Relaxed point defects in AgSnCuZnSe4 (I-4)

Each is one defect in a periodic cell, named by the atoms that it adds and removes. Nearby atoms may have rearranged, and its site needn't be the most stable one. Unless it was free, the lattice is the bulk crystal's, which may come from another functional.

Zn in place of one Se atom (Ag6Cu6Se23Sn6Zn7, charge -3, atomic moments summing to 0.7 μB), relaxed in r2SCAN+rVV10:
48
Lattice="2.9223 -8.7669 -5.6958 2.9223 8.7669 -5.6958 8.7669 -2.9223 5.6958" pbc="T T T"
Zn 8.228 -0.345 -8.838
Cu 5.768 -2.821 -8.668
Cu 5.404 2.982 -8.295
Se 4.429 -4.34 -7.387
Se 7.177 -1.667 -7.083
Se 4.283 1.315 -7.141
Ag 9.222 -2.724 -5.759
Sn 5.734 -5.845 -5.675
Ag 2.968 -2.97 -5.704
Sn 5.852 -0.047 -5.628
Ag 2.966 3.046 -5.612
Ag 3.576 -8.367 -5.03
Se 7.563 -4.318 -4.475
Se 13.162 -4.285 -4.277
Se 7.311 1.47 -4.153
Se 4.4 -1.467 -4.058
Se 10.385 -1.226 -4.068
Se 4.452 4.56 -4.144
Zn 4.727 -6.8 -3.41
Zn 6.024 -3.097 -3.079
Cu 8.574 -5.896 -2.955
Zn 11.581 -3.011 -2.919
Zn 5.786 2.974 -2.872
Cu 2.9 -0.037 -2.77
Cu 8.721 0.017 -2.82
Se 6.939 -7.375 -1.969
Se 4.57 -4.81 -2.013
Se 10.099 -4.499 -1.602
Se 7.286 -1.518 -1.573
Se 4.352 1.505 -1.585
Se 7.468 4.323 -1.62
Se 10.184 1.493 -1.538
Se 1.431 -1.267 -1.307
Se 10.508 -10.327 -1.228
Sn 8.801 -8.483 -0.185
Sn 3.214 -2.96 -0.153
Ag 6.05 -5.893 -0.011
Sn 8.784 -2.936 -0.034
Ag 5.692 -0.084 0.034
Sn 8.75 2.876 0.077
Se 10.258 -1.531 1.522
Se 7.278 -4.253 1.575
Se 7.274 1.405 1.595
Se 10.211 -7.142 1.724
Se 4.374 -1.508 1.783
Zn 8.765 -0.094 2.929
Zn 8.782 -5.635 3.012
Cu 6.011 -2.766 3.086

Zn in place of one Ag atom (Ag5Cu6Se24Sn6Zn7, charge +1), relaxed in r2SCAN+rVV10:
48
Lattice="2.9223 -8.7669 -5.6958 2.9223 8.7669 -5.6958 8.7669 -2.9223 5.6958" pbc="T T T"
Cu 5.834 -2.873 -8.576
Zn 8.738 -0.038 -8.537
Se 4.424 -4.358 -7.289
Se 4.43 1.466 -7.254
Se 7.244 -1.47 -7.227
Sn 5.836 -5.836 -5.754
Ag 8.736 -2.972 -5.661
Ag 2.923 -2.922 -5.691
Sn 5.824 0.002 -5.676
Sn 11.671 -0.005 -5.667
Ag 2.926 2.923 -5.678
Sn 5.858 5.83 -5.659
Se 4.315 -7.332 -4.232
Se 13.216 -4.339 -4.233
Se 7.247 -4.471 -4.113
Se 4.355 -1.411 -4.116
Se 10.205 -1.431 -4.135
Se 7.307 1.427 -4.15
Se 4.376 4.436 -4.117
Cu 2.914 -5.874 -2.886
Cu 8.748 -0.002 -2.858
Zn 5.85 2.916 -2.853
Cu 8.76 -5.844 -2.85
Zn 5.829 -2.907 -2.842
Zn 11.699 -2.898 -2.848
Cu 2.89 -0.009 -2.808
Se 7.364 -7.343 -1.591
Se 4.298 -4.375 -1.589
Se 10.2 -4.389 -1.592
Se 7.346 -1.462 -1.563
Se 4.349 1.444 -1.563
Se 10.193 1.442 -1.581
Se 7.35 4.388 -1.562
Se 10.267 -10.286 -1.479
Se 1.426 -1.404 -1.465
Ag 5.845 -5.845 -0.035
Sn 8.781 -2.927 -0.028
Zn 0.002 0.004 -0.003
Ag 5.878 0.017 0.032
Sn 8.785 2.912 -0.045
Se 7.305 -4.333 1.533
Se 10.222 -7.339 1.564
Se 4.404 -1.5 1.578
Se 10.233 -1.524 1.553
Se 7.349 1.535 1.577
Zn 8.74 -5.834 2.833
Zn 8.802 -0.011 2.829
Cu 5.876 -2.919 2.875

Zn in place of one Sn atom (Ag6Cu6Se24Sn5Zn7, charge -2), relaxed in r2SCAN+rVV10:
48
Lattice="2.9223 -8.7669 -5.6958 2.9223 8.7669 -5.6958 8.7669 -2.9223 5.6958" pbc="T T T"
Ag 5.843 -0.004 -11.352
Cu 5.885 -2.889 -8.5
Zn 8.696 -0.087 -8.487
Cu 5.796 2.904 -8.509
Se 4.431 -4.384 -7.255
Se 7.196 -1.399 -7.186
Se 4.496 1.401 -7.193
Sn 5.856 -5.856 -5.699
Ag 2.961 -2.87 -5.652
Ag 8.717 -2.884 -5.728
Zn 5.844 -0.001 -5.711
Sn 11.66 0.002 -5.689
Ag 2.98 2.874 -5.717
Sn 5.845 5.811 -5.697
Ag 8.728 2.867 -5.646
Se 4.453 -1.346 -4.213
Se 7.238 1.337 -4.212
Se 4.391 -7.243 -4.114
Se 7.284 -4.418 -4.13
Se 13.14 -4.436 -4.098
Se 10.222 -1.421 -4.134
Se 4.391 4.425 -4.119
Cu 8.756 -5.835 -2.851
Zn 5.758 -2.861 -2.915
Cu 2.963 -0.05 -2.881
Cu 8.732 0.034 -2.889
Zn 5.918 2.854 -2.936
Zn 11.747 -2.832 -2.785
Zn 11.69 2.906 -2.839
Cu 8.749 5.838 -2.845
Se 10.179 -10.224 -1.556
Se 7.339 -7.323 -1.585
Se 4.348 -4.391 -1.57
Se 10.19 -4.369 -1.574
Se 7.356 -1.476 -1.585
Se 4.332 1.467 -1.592
Se 7.326 4.371 -1.558
Se 1.504 -1.468 -1.548
Se 10.183 1.446 -1.548
Sn 8.763 -2.922 -0.012
Ag 5.851 0.006 -0.025
Sn 8.787 2.944 -0.01
Se 10.226 -7.341 1.538
Se 4.379 -1.5 1.542
Se 7.315 1.517 1.546
Se 7.305 -4.348 1.557
Se 10.222 -1.52 1.568
Zn 8.776 0.003 2.843

Zn in place of one Sn atom (Ag6Cu6Se24Sn5Zn7, charge -1, atomic moments summing to 0.8 μB), relaxed in r2SCAN+rVV10:
48
Lattice="2.9223 -8.7669 -5.6958 2.9223 8.7669 -5.6958 8.7669 -2.9223 5.6958" pbc="T T T"
Ag 5.84 -0.002 -11.362
Cu 5.901 -2.896 -8.509
Zn 8.698 -0.068 -8.482
Cu 5.785 2.899 -8.513
Se 4.437 -4.38 -7.256
Se 7.18 -1.39 -7.191
Se 4.515 1.391 -7.192
Sn 5.857 -5.854 -5.695
Ag 2.959 -2.872 -5.674
Ag 8.708 -2.89 -5.745
Zn 5.845 -0.011 -5.667
Sn 11.674 0.004 -5.694
Ag 2.975 2.878 -5.739
Ag 8.724 2.86 -5.669
Sn 5.849 5.828 -5.689
Se 4.439 -1.354 -4.209
Se 7.247 1.343 -4.205
Se 4.385 -7.24 -4.118
Se 7.284 -4.404 -4.129
Se 13.15 -4.436 -4.1
Se 10.217 -1.426 -4.143
Se 4.394 4.408 -4.125
Cu 8.751 -5.829 -2.858
Zn 5.75 -2.862 -2.895
Cu 2.956 -0.05 -2.881
Cu 8.736 0.027 -2.892
Zn 5.921 2.851 -2.907
Cu 8.754 5.834 -2.859
Zn 11.744 -2.846 -2.777
Zn 11.695 2.913 -2.837
Se 10.18 -10.226 -1.561
Se 7.347 -7.316 -1.583
Se 4.336 -4.392 -1.56
Se 10.184 -4.37 -1.575
Se 7.357 -1.476 -1.583
Se 10.183 1.447 -1.558
Se 4.326 1.465 -1.587
Se 7.335 4.382 -1.556
Se 1.506 -1.464 -1.544
Sn 8.764 -2.923 -0.003
Ag 5.845 -0.001 -0.032
Sn 8.776 2.937 0.004
Se 10.236 -7.337 1.538
Se 7.302 -4.355 1.548
Se 7.306 1.51 1.546
Se 4.377 -1.492 1.554
Se 10.237 -1.512 1.561
Zn 8.778 0.007 2.852

Sn in place of one Se atom (Ag6Cu6Se23Sn7Zn6, charge -2), loosely relaxed in r2SCAN+rVV10:
48
Lattice="2.9223 -8.7669 -5.6958 2.9223 8.7669 -5.6958 8.7669 -2.9223 5.6958" pbc="T T T"
Cu 5.995 -2.842 -8.644
Cu 5.207 2.865 -8.461
Se 4.575 -4.317 -7.366
Se 7.303 -1.476 -7.196
Se 4.191 1.329 -7.024
Sn 5.805 -5.928 -5.709
Ag 3.057 -2.993 -5.727
Ag 8.941 -2.847 -5.725
Sn 5.861 -0.077 -5.637
Ag 2.919 3.142 -5.531
Se 7.484 -4.468 -4.331
Se 4.583 4.596 -4.237
Se 13.107 -4.424 -4.119
Se 4.415 -1.487 -4.051
Se 10.275 -1.358 -4.077
Se 7.299 1.439 -4.141
Sn 4.128 -7.251 -3.922
Zn 5.887 -3.217 -3.008
Cu 8.753 -5.904 -2.873
Zn 5.803 2.991 -2.908
Zn 5.892 -8.688 -2.817
Zn 11.607 -2.995 -2.816
Cu 2.902 -0.004 -2.832
Cu 8.697 0 -2.808
Se 4.396 -4.996 -2.127
Se 7.281 -1.589 -1.638
Se 4.382 1.491 -1.633
Se 10.165 1.488 -1.556
Se 7.413 4.382 -1.603
Se 10.24 -10.105 -1.538
Se 7.367 -7.271 -1.476
Se 10.149 -4.467 -1.517
Se 1.536 -1.417 -1.456
Sn 3.418 -2.95 -0.203
Ag 5.78 -0.087 -0.061
Sn 8.802 -8.69 0.042
Ag 5.778 -5.737 -0.019
Sn 8.755 -2.911 -0.015
Sn 8.727 2.915 0.021
Ag 11.583 5.82 -0.042
Se 7.249 -4.271 1.547
Se 10.222 -1.495 1.549
Se 7.282 1.44 1.519
Se 10.127 -7.15 1.594
Se 4.437 -1.407 1.73
Cu 5.898 -2.836 2.927
Zn 8.847 0.092 2.856
Zn 8.717 -5.661 2.957

Sn in place of one Se atom (Ag6Cu6Se23Sn7Zn6, charge -1, atomic moments summing to 0.7 μB), loosely relaxed in r2SCAN+rVV10:
48
Lattice="2.9223 -8.7669 -5.6958 2.9223 8.7669 -5.6958 8.7669 -2.9223 5.6958" pbc="T T T"
Cu 5.944 -2.846 -8.663
Zn 8.813 -0.044 -8.357
Cu 5.222 2.955 -8.355
Se 4.542 -4.315 -7.365
Se 7.254 -1.523 -7.167
Se 4.209 1.317 -7.058
Sn 5.801 -5.903 -5.73
Ag 3.051 -2.965 -5.731
Ag 8.966 -2.866 -5.732
Ag 14.575 -2.916 -5.711
Sn 5.846 -0.064 -5.61
Ag 2.925 3.112 -5.561
Se 7.48 -4.464 -4.34
Se 4.547 4.586 -4.229
Se 13.111 -4.405 -4.149
Se 10.261 -1.365 -4.072
Se 7.293 1.444 -4.126
Se 4.403 -1.485 -4.044
Sn 4.171 -7.225 -3.86
Zn 5.905 -3.185 -3.021
Cu 8.748 -5.898 -2.891
Zn 5.795 2.999 -2.9
Zn 11.594 -3.014 -2.829
Cu 2.897 -0.005 -2.83
Cu 8.693 -0.002 -2.803
Se 4.465 -5.005 -2.1
Se 7.277 -1.581 -1.633
Se 4.372 1.492 -1.635
Se 10.168 1.483 -1.567
Se 7.427 4.397 -1.635
Se 10.27 -10.131 -1.523
Se 7.389 -7.294 -1.482
Se 10.141 -4.474 -1.525
Se 1.518 -1.43 -1.477
Sn 3.345 -2.985 -0.213
Ag 5.81 -0.049 -0.072
Ag 5.812 -5.785 0.011
Sn 8.765 -2.905 -0.024
Sn 8.735 2.926 -0.006
Sn 8.809 -8.722 0.053
Se 7.239 -4.247 1.538
Se 10.232 -1.497 1.539
Se 7.295 1.461 1.511
Se 10.144 -7.167 1.578
Se 4.396 -1.383 1.659
Zn 8.845 0.085 2.832
Zn 8.693 -5.668 2.931
Cu 5.887 -2.769 2.886

Sn in place of one Ag atom (Ag5Cu6Se24Sn7Zn6, charge +3), relaxed in r2SCAN+rVV10:
48
Lattice="2.9223 -8.7669 -5.6958 2.9223 8.7669 -5.6958 8.7669 -2.9223 5.6958" pbc="T T T"
Sn 5.85 -0.003 -11.383
Cu 5.85 -2.896 -8.57
Zn 8.787 -0.115 -8.451
Se 4.398 -4.333 -7.297
Se 4.445 1.475 -7.25
Se 7.227 -1.482 -7.211
Sn 5.925 -5.75 -5.829
Ag 8.714 -2.992 -5.667
Ag 2.916 -2.911 -5.684
Sn 5.826 0.014 -5.666
Ag 2.936 2.9 -5.674
Sn 11.592 0.049 -5.593
Sn 5.928 5.748 -5.594
Se 4.406 -7.238 -4.162
Se 13.119 -4.418 -4.151
Se 7.324 1.425 -4.158
Se 7.252 -4.458 -4.083
Se 10.155 -1.45 -4.133
Se 4.353 -1.419 -4.129
Se 4.363 4.411 -4.115
Cu 2.903 -5.846 -2.867
Cu 8.739 -0.003 -2.855
Zn 5.863 2.897 -2.88
Zn 11.584 2.901 -2.917
Cu 8.754 -5.829 -2.844
Zn 5.841 -2.865 -2.847
Zn 11.626 -2.82 -2.755
Cu 2.943 0.008 -2.832
Cu 8.781 5.819 -2.841
Se 7.364 -7.324 -1.599
Se 4.325 -4.368 -1.614
Se 10.195 -4.402 -1.581
Se 7.346 -1.446 -1.557
Se 4.376 1.439 -1.566
Se 10.206 1.406 -1.577
Se 7.324 4.391 -1.57
Se 10.189 -10.219 -1.548
Se 1.525 -1.473 -1.54
Sn 8.711 2.841 -0.117
Ag 5.832 -5.845 -0.036
Sn 8.773 -2.923 -0.041
Ag 5.895 0.022 0.031
Se 7.288 -4.33 1.511
Se 10.25 -1.546 1.541
Se 10.227 -7.32 1.571
Se 4.434 -1.488 1.578
Se 7.329 1.538 1.597
Zn 8.869 0.021 2.736

Sn in place of one Ag atom (Ag5Cu6Se24Sn7Zn6, charge +1), loosely relaxed in r2SCAN+rVV10:
48
Lattice="2.9223 -8.7669 -5.6958 2.9223 8.7669 -5.6958 8.7669 -2.9223 5.6958" pbc="T T T"
Cu 5.915 -2.954 -8.546
Zn 8.811 -0.02 -8.513
Cu 5.808 2.923 -8.547
Se 7.265 -1.445 -7.282
Se 4.428 1.45 -7.268
Se 4.45 -4.364 -7.249
Sn 5.909 -5.79 -5.718
Ag 2.938 -2.899 -5.69
Ag 8.771 -2.895 -5.714
Sn 5.854 0 -5.705
Sn 11.619 0.07 -5.684
Sn 5.919 5.75 -5.693
Ag 8.765 2.941 -5.634
Se 4.385 4.401 -4.163
Se 4.459 -7.203 -4.103
Se 7.337 -4.392 -4.137
Se 4.403 -1.404 -4.144
Se 10.208 -1.399 -4.137
Se 7.305 1.406 -4.135
Se 12.991 -4.562 -3.978
Zn 5.851 -2.916 -2.855
Cu 2.966 0.049 -2.865
Zn 5.848 2.908 -2.871
Zn 11.673 2.864 -2.879
Cu 8.761 -5.829 -2.848
Zn 11.61 -2.882 -2.786
Cu 8.753 0.005 -2.836
Cu 8.737 5.83 -2.826
Se 10.07 -10.051 -1.684
Se 1.666 -1.601 -1.678
Se 7.312 -7.249 -1.56
Se 4.384 -4.434 -1.589
Se 7.348 -1.467 -1.56
Se 4.361 1.466 -1.555
Se 7.327 4.379 -1.568
Se 10.151 -4.381 -1.527
Se 10.178 1.451 -1.548
Sn 11.625 5.777 -0.054
Sn 8.734 -2.925 0.019
Ag 5.831 -0.041 -0.004
Ag 11.677 -0.037 0.003
Sn 8.694 2.877 -0.019
Se 10.238 -7.356 1.532
Se 7.251 1.488 1.549
Se 7.312 -4.331 1.615
Se 4.374 -1.526 1.556
Se 10.213 -1.518 1.576
Zn 8.826 0.079 2.781

Sn in place of one Ag atom (Ag5Cu6Se24Sn7Zn6, charge +2, atomic moments summing to 0.7 μB), loosely relaxed in r2SCAN+rVV10:
48
Lattice="2.9223 -8.7669 -5.6958 2.9223 8.7669 -5.6958 8.7669 -2.9223 5.6958" pbc="T T T"
Cu 5.88 -2.923 -8.566
Cu 5.814 2.926 -8.557
Zn 8.79 -0.059 -8.498
Se 4.429 -4.346 -7.269
Se 7.247 -1.462 -7.255
Se 4.433 1.46 -7.266
Sn 5.917 -5.775 -5.769
Ag 2.931 -2.905 -5.688
Ag 8.752 -2.927 -5.696
Sn 5.842 0.007 -5.691
Ag 2.918 2.883 -5.686
Ag 8.763 2.932 -5.674
Sn 11.601 0.06 -5.642
Sn 5.925 5.749 -5.648
Se 4.432 -7.213 -4.132
Se 13.063 -4.484 -4.085
Se 7.304 -4.417 -4.121
Se 4.382 -1.411 -4.14
Se 10.189 -1.422 -4.128
Se 7.314 1.413 -4.146
Se 4.371 4.404 -4.144
Zn 5.849 -2.895 -2.855
Cu 2.953 0.026 -2.852
Zn 5.854 2.904 -2.876
Zn 11.639 2.88 -2.888
Cu 8.751 -5.827 -2.846
Zn 11.624 -2.869 -2.775
Cu 8.744 0.001 -2.841
Cu 8.762 5.83 -2.826
Se 10.129 -10.134 -1.605
Se 7.331 -7.287 -1.581
Se 4.359 -4.406 -1.602
Se 10.172 -4.397 -1.552
Se 1.597 -1.54 -1.605
Se 7.347 -1.461 -1.556
Se 4.368 1.449 -1.562
Se 10.191 1.428 -1.56
Se 7.327 4.385 -1.568
Sn 8.7 2.858 -0.063
Sn 8.755 -2.928 -0.004
Ag 5.857 -0.019 0.014
Sn 11.672 5.816 -0.016
Se 10.23 -7.339 1.546
Se 7.303 -4.333 1.573
Se 4.396 -1.514 1.566
Se 10.221 -1.524 1.57
Se 7.282 1.512 1.574
Zn 8.834 0.062 2.776

Sn in place of one Cu atom (Ag6Cu5Se24Sn7Zn6, charge +3), loosely relaxed in r2SCAN+rVV10:
48
Lattice="2.9223 -8.7669 -5.6958 2.9223 8.7669 -5.6958 8.7669 -2.9223 5.6958" pbc="T T T"
Cu 5.812 -2.925 -8.55
Sn 5.845 2.911 -8.546
Zn 8.84 -0.082 -8.441
Se 4.389 -4.37 -7.287
Se 7.246 -1.489 -7.268
Se 4.326 1.386 -7.152
Sn 5.931 -5.722 -5.8
Sn 11.626 -0.143 -5.791
Ag 2.997 -2.868 -5.713
Ag 8.764 -2.933 -5.677
Sn 5.959 -0.057 -5.607
Ag 8.816 2.842 -5.646
Sn 5.729 5.907 -5.595
Se 4.465 -7.347 -4.256
Se 7.326 -4.45 -4.099
Se 13.154 -4.426 -4.149
Se 4.379 -1.393 -4.11
Se 10.187 -1.393 -4.108
Se 7.313 1.451 -4.09
Se 4.357 4.408 -4.084
Zn 11.594 -3.011 -2.961
Zn 5.937 -2.846 -2.937
Cu 8.754 5.821 -2.864
Cu 8.808 -5.862 -2.85
Cu 2.923 0.029 -2.844
Cu 8.734 0.019 -2.813
Zn 5.852 2.937 -2.796
Zn 11.594 2.996 -2.761
Se 10.202 -10.258 -1.639
Se 7.374 -7.296 -1.571
Se 1.526 -1.456 -1.595
Se 4.341 1.452 -1.558
Se 10.182 1.453 -1.557
Se 7.351 4.4 -1.551
Se 10.181 -4.406 -1.548
Se 4.428 -4.311 -1.457
Se 7.342 -1.443 -1.538
Ag 11.626 5.802 -0.065
Sn 8.77 -2.919 -0.014
Ag 5.846 0.022 0.021
Sn 8.753 2.923 -0.009
Ag 11.631 0.059 0.064
Se 10.15 -7.283 1.449
Se 7.295 -4.333 1.531
Se 7.318 1.507 1.548
Se 4.401 -1.503 1.552
Se 10.236 -1.53 1.551
Zn 8.778 -0.002 2.783

Sn in place of one Zn atom (Ag6Cu6Se24Sn7Zn5, charge +2), loosely relaxed in r2SCAN+rVV10:
48
Lattice="2.9223 -8.7669 -5.6958 2.9223 8.7669 -5.6958 8.7669 -2.9223 5.6958" pbc="T T T"
Ag 5.843 0.017 -11.372
Cu 5.817 2.935 -8.552
Cu 5.802 -2.901 -8.507
Se 4.411 -4.397 -7.267
Se 7.278 -1.474 -7.279
Se 4.425 1.457 -7.284
Sn 5.775 -0.074 -5.764
Ag 2.927 -2.922 -5.688
Ag 8.722 -2.898 -5.65
Sn 5.768 -5.781 -5.627
Se 7.386 1.349 -4.229
Se 4.312 4.484 -4.208
Se 4.359 -7.257 -4.113
Se 7.324 -4.441 -4.111
Se 13.161 -4.408 -4.124
Se 4.389 -1.428 -4.121
Se 10.231 -1.412 -4.147
Cu 2.884 -0.028 -2.888
Zn 5.841 -8.74 -2.848
Cu 8.774 -5.851 -2.814
Zn 5.871 -2.922 -2.843
Zn 11.657 -2.926 -2.843
Cu 8.796 -0.032 -2.826
Sn 5.852 2.909 -2.84
Se 7.349 -7.312 -1.562
Se 4.336 -4.388 -1.589
Se 10.185 -4.39 -1.552
Se 7.354 -1.462 -1.554
Se 1.481 -1.436 -1.567
Se 10.195 1.474 -1.593
Se 10.175 -10.238 -1.547
Se 4.264 1.374 -1.479
Se 7.427 4.457 -1.483
Sn 2.982 -2.867 -0.076
Sn 8.769 -8.753 -0.005
Ag 5.885 -5.791 -0.041
Sn 8.783 -2.926 -0.01
Ag 11.66 -0.045 -0.044
Ag 5.893 -0.044 0.057
Sn 8.839 2.851 0.066
Se 10.225 -7.346 1.549
Se 7.318 -4.328 1.549
Se 4.367 -1.505 1.586
Se 10.219 -1.495 1.555
Se 7.298 1.508 1.588
Zn 8.784 -5.833 2.809
Cu 5.882 -2.894 2.815
Zn 8.747 -0.03 2.853

Zn in place of one Cu atom (Ag16Cu15Se64Sn16Zn17, charge +1), relaxed in r2SCAN+rVV10:
128
Lattice="0 -11.6892 -11.3916 -11.6892 0 -11.3916 11.6892 0 -11.3916" pbc="T T T"
Se -1.436 -10.26 -29.994
Se -4.386 -10.274 -26.917
Se 1.472 -10.257 -26.898
Se -1.475 -7.272 -26.896
Cu -2.924 -11.684 -25.626
Cu 2.93 -11.688 -25.619
Zn -0.002 -8.765 -25.602
Cu 2.922 -5.847 -25.628
Se -7.355 -10.229 -24.334
Se -1.508 -10.226 -24.331
Se 4.345 -10.22 -24.335
Se -4.344 -7.312 -24.335
Se 1.508 -7.307 -24.333
Se -1.501 -4.381 -24.338
Ag 0.005 -11.688 -22.791
Sn -2.922 -8.762 -22.774
Sn 2.921 -8.771 -22.775
Sn 8.744 -8.818 -22.814
Ag 0.002 -5.846 -22.791
Sn 2.921 -2.93 -22.777
Se -10.194 -10.206 -21.262
Se -4.38 -10.184 -21.22
Se 1.457 -10.183 -21.215
Se 7.294 -10.18 -21.208
Se -7.292 -7.348 -21.208
Se -1.459 -7.346 -21.218
Se 4.379 -7.345 -21.224
Se -4.381 -4.332 -21.216
Se 1.46 -4.341 -21.215
Se -1.463 -1.508 -21.222
Zn -2.922 -11.684 -19.933
Cu -5.827 -8.766 -19.929
Cu -0.001 -8.764 -19.934
Cu 5.826 -8.762 -19.932
Zn -2.918 -5.842 -19.941
Zn 2.92 -5.848 -19.933
Zn 8.737 -5.823 -19.905
Cu -0.005 -2.933 -19.94
Zn 2.954 -0.024 -19.905
Se 1.418 -1.47 -18.657
Se -7.249 -10.234 -18.646
Se -1.415 -10.228 -18.647
Se 4.424 -10.231 -18.648
Se -10.251 -7.273 -18.602
Se -4.42 -7.3 -18.646
Se 1.417 -7.304 -18.646
Se 7.251 -7.301 -18.644
Se -7.261 -4.384 -18.639
Se -1.417 -4.388 -18.644
Se 4.433 -4.391 -18.649
Se -4.425 -1.457 -18.637
Sn -0.004 -11.688 -17.087
Sn 5.838 -11.686 -17.086
Ag -8.737 -8.793 -17.083
Ag -2.914 -8.767 -17.105
Ag 2.923 -8.765 -17.106
Ag 8.743 -8.744 -17.082
Sn -5.837 -5.846 -17.086
Sn 0.004 -5.843 -17.089
Sn 5.84 -5.841 -17.076
Sn 11.636 -5.824 -17.053
Ag -2.919 -2.931 -17.1
Ag 2.936 -2.931 -17.101
Sn 0.054 -0.022 -17.053
Sn 5.85 -0.005 -17.076
Se -4.38 -10.267 -15.527
Se 1.465 -10.272 -15.532
Se -7.303 -7.256 -15.524
Se -1.463 -7.256 -15.53
Se 4.379 -7.263 -15.523
Se -10.224 -4.435 -15.533
Se -4.383 -4.426 -15.522
Se 1.458 -4.418 -15.531
Se 7.307 -4.426 -15.525
Se -7.305 -1.414 -15.519
Se -1.467 -1.407 -15.529
Se 4.381 -1.416 -15.523
Zn 0.005 -8.761 -14.272
Cu 2.921 -11.688 -14.242
Zn -5.846 -8.766 -14.243
Zn 5.845 -8.765 -14.242
Cu -2.92 -5.841 -14.243
Cu 2.921 -5.831 -14.25
Cu 8.757 -5.842 -14.226
Zn -5.845 -2.922 -14.241
Zn -0.001 -2.922 -14.24
Zn 5.844 -2.922 -14.24
Se -1.491 -10.233 -12.97
Se 1.495 -7.294 -12.966
Se -7.352 -4.38 -12.953
Se -4.335 -1.466 -12.953
Se -4.332 -7.303 -12.945
Se -1.509 -4.377 -12.947
Se 4.339 -4.381 -12.945
Se -10.176 -1.469 -12.95
Se 1.503 -1.462 -12.949
Se 7.352 -1.462 -12.949
Sn 2.947 -8.714 -11.42
Ag -5.851 -5.846 -11.407
Ag 0.028 -5.815 -11.419
Ag 5.857 -5.834 -11.404
Sn -2.919 -2.916 -11.384
Sn 2.927 -2.916 -11.393
Sn 8.764 -2.925 -11.395
Ag -5.83 0.001 -11.407
Ag 5.84 -0.009 -11.407
Ag 11.668 -0.025 -11.425
Se -1.494 -7.325 -9.871
Se -4.385 -4.342 -9.834
Se 1.463 -4.329 -9.825
Se -7.302 -1.503 -9.837
Se -1.462 -1.498 -9.825
Se 4.382 -1.505 -9.827
Zn 2.946 -5.815 -8.575
Zn 8.742 -0.027 -8.576
Zn 0.001 -8.766 -8.545
Cu -5.844 -2.923 -8.545
Cu 0.003 -2.904 -8.545
Cu 5.845 -2.918 -8.541
Zn 2.917 0.001 -8.548
Se -1.416 -4.375 -7.268
Se -4.431 -1.455 -7.255
Se 1.419 -1.454 -7.248
Ag -2.929 -2.918 -5.709
Ag 2.926 -2.914 -5.707
Se -1.458 -1.423 -4.138
Cu -2.922 -0.007 -2.86
Zn 0 -2.921 -2.849
